Relaxed surfaces of Li2HgSnSe4 (Pc)

Miller indices refer to the conventional cell with roughly a = 6.8 Å, b = 7.2 Å, c = 10.9 Å, beta = 128.8°. A slab's termination, or an adsorbate's site, needn't be the most stable one. Unless it was free, the lattice is the bulk crystal's, which may come from another functional.

A (010) slab (4 Hg, 8 Li, 16 Se and 4 Sn atoms), relaxed in r2SCAN+rVV10:
32
Lattice="6.8552 0 0 -0.0651 8.3726 0 0 0 26.4542" pbc="T T F"
Se 4.102 2.044 7.024
Se 4.085 6.241 6.978
Li 6.506 6.198 7.457
Hg 6.501 2.062 7.895
Sn 3.394 8.261 8.233
Li 3.523 4.199 8.38
Se 0.828 8.203 8.372
Se 0.921 4.259 8.528
Se 4.373 0.111 10.62
Se 4.331 4.122 10.809
Li 0.005 8.332 10.767
Sn 0.007 4.223 10.914
Li 3.428 2.06 11.913
Hg 3.436 6.368 11.924
Se 0.889 2.1 11.979
Se 0.756 6.303 12.13
Se 4.216 2.117 14.324
Hg 0.041 2.182 14.53
Li -0.032 6.246 14.542
Se 4.284 6.286 14.475
Sn 3.467 0.036 15.54
Se 0.871 8.308 15.646
Li 3.465 4.146 15.688
Se 0.913 4.297 15.834
Se 4.381 0.072 17.926
Li 0.128 0.012 18.075
Se 4.289 4.017 18.082
Sn -0.001 4.075 18.221
Hg 3.041 6.248 18.559
Li 3.111 2.011 18.997
Se 0.642 6.231 19.43
Se 0.69 2.055 19.476

A (011) slab (4 Hg, 8 Li, 16 Se and 4 Sn atoms), relaxed in r2SCAN+rVV10 with the first 13 atoms held:
32
Lattice="6.8552 0 0 -0.0651 11.0788 0 0 0 24.2627" pbc="T T F"
Se 0.87 8.606 9.916
Li -0.018 6.313 10.38
Se 4.304 6.358 10.356
Li 3.442 1.521 11.243
Se 0.909 1.551 11.201
Li 0.023 10.235 11.64
Se 4.33 10.287 11.563
Se 0.935 5.666 12.623
Li 3.483 5.583 12.664
Se 4.194 3.143 13.027
Hg 0.001 3.223 13.098
Hg 3.396 9.47 13.914
Se 0.734 9.528 14.003
Se 0.751 1.034 7.013
Li 3.186 0.539 7.504
Se 4.098 9.284 7.47
Hg 6.535 9.979 8.057
Se 0.571 4.8 8.374
Se 4.27 2.28 8.942
Sn 6.833 2.426 9.014
Hg 3.008 4.569 9.066
Sn 3.411 8.693 9.844
Sn 0.04 7.132 14.548
Se 4.344 7.059 14.461
Se 0.949 2.294 15.393
Sn 3.528 2.343 15.391
Li 6.761 0.041 15.701
Se 4.196 11.052 15.879
Li 3.273 5.942 16.461
Li 6.739 4.174 16.743
Se 0.843 6.485 16.786
Se 4.309 3.807 17.22

A (032) slab (10 Hg, 20 Li, 40 Se and 10 Sn atoms), relaxed in r2SCAN+rVV10 with the first 48 atoms held:
80
Lattice="6.8552 0 0 -0.1953 29.0079 0 0 0 26.8798" pbc="T T F"
Se 4.2 26.008 11.241
Sn 3.406 6.62 11.339
Hg 3.331 13.882 11.301
Se 4.064 18.716 11.328
Li -0.107 25.942 11.306
Se 0.713 28.376 11.328
Li -0.018 4.2 11.422
Se 4.304 4.249 11.407
Se 0.87 6.54 11.4
Se 4.265 11.399 11.441
Sn -0.055 11.491 11.403
Se 0.669 13.923 11.399
Hg 6.726 18.781 11.413
Li 3.353 21.181 11.433
Se 0.805 21.27 11.408
Li 3.246 28.339 11.363
Se 4.33 7.879 13.335
Se 4.194 0.588 13.422
Li 0.023 7.813 13.4
Se 0.844 10.248 13.422
Sn 3.34 17.499 13.433
Hg 3.266 24.761 13.395
Hg 0.001 0.653 13.507
Se 0.935 3.141 13.502
Li 3.483 3.052 13.527
Li 3.377 10.211 13.458
Li -0.084 15.079 13.516
Se 4.239 15.128 13.501
Se 0.805 17.419 13.494
Se 4.2 22.278 13.535
Sn -0.12 22.37 13.497
Se 0.604 24.802 13.493
Se 4.265 18.758 15.429
Hg 3.396 6.632 15.489
Se 4.129 11.467 15.516
Li -0.042 18.692 15.494
Se 0.778 21.127 15.516
Sn 3.275 28.378 15.527
Se 4.33 4.149 15.629
Sn 0.011 4.241 15.591
Se 0.734 6.673 15.587
Hg -0.064 11.532 15.601
Li 3.418 13.931 15.621
Se 0.87 14.02 15.596
Li 3.311 21.09 15.552
Li -0.149 25.958 15.61
Se 4.173 26.007 15.596
Se 0.74 28.298 15.588
Se 3.958 25.751 7.11
Se 0.553 28.61 7.146
Li 2.956 27.981 7.61
Hg 6.377 26.317 7.813
Se 4.101 7.681 9.132
Se 0.572 3.093 9.18
Se 0.735 10.508 9.187
Se 3.992 22.199 9.197
Se 4.273 0.51 9.251
Sn 6.836 0.633 9.336
Se 0.744 24.609 9.333
Sn 3.328 24.583 9.302
Li 6.415 22.428 9.55
Li 3.174 9.969 9.655
Hg 3.01 2.709 9.797
Hg 6.545 8.224 9.817
Hg 3.045 17.117 17.118
Li 6.692 0.931 17.232
Li 3.23 2.658 17.355
Se 4.276 0.428 17.62
Li 6.691 7.9 17.56
Se 0.811 3.184 17.68
Se 4.192 7.806 17.722
Se 0.885 10.178 17.673
Sn 3.466 10.222 17.679
Se 4.29 14.967 17.746
Se 0.61 17.598 17.706
Sn 0.008 15.114 17.759
Li 6.661 11.766 19.34
Li 3.144 13.495 19.483
Se 4.243 11.298 19.764
Se 0.738 14.034 19.848

A (100) slab (4 Hg, 8 Li, 16 Se and 4 Sn atoms), relaxed in r2SCAN+rVV10 with the first 12 atoms held:
32
Lattice="7.2553 0 0 0 10.7799 0 0 0 24.2452" pbc="T T F"
Se 6.143 2.605 10.429
Se 1.113 7.995 10.429
Hg 4.902 4.869 11.063
Hg 2.353 10.259 11.063
Se 2.373 4.314 11.781
Se 4.883 9.704 11.781
Li 6.119 1.07 12.464
Li 1.136 6.46 12.464
Se 1.233 0.615 13.186
Se 6.022 6.005 13.186
Li 2.385 2.757 13.78
Li 4.87 8.147 13.78
Se 1.294 4.57 7.77
Se 5.961 9.959 7.77
Li 6.16 4.446 8.287
Li 1.096 9.836 8.287
Se 2.52 1.031 8.918
Se 4.735 6.421 8.918
Li 4.963 0.742 9.369
Li 2.292 6.132 9.369
Sn 1.322 3.11 9.778
Sn 5.933 8.499 9.778
Se 4.817 2.298 14.205
Se 2.438 7.688 14.205
Sn 6.061 4.336 15.163
Sn 1.195 9.726 15.163
Hg 4.585 0.247 15.872
Se 1.11 3.583 15.859
Hg 2.671 5.637 15.872
Se 6.145 8.973 15.859
Se 4.911 5.375 17.108
Se 2.344 10.765 17.108
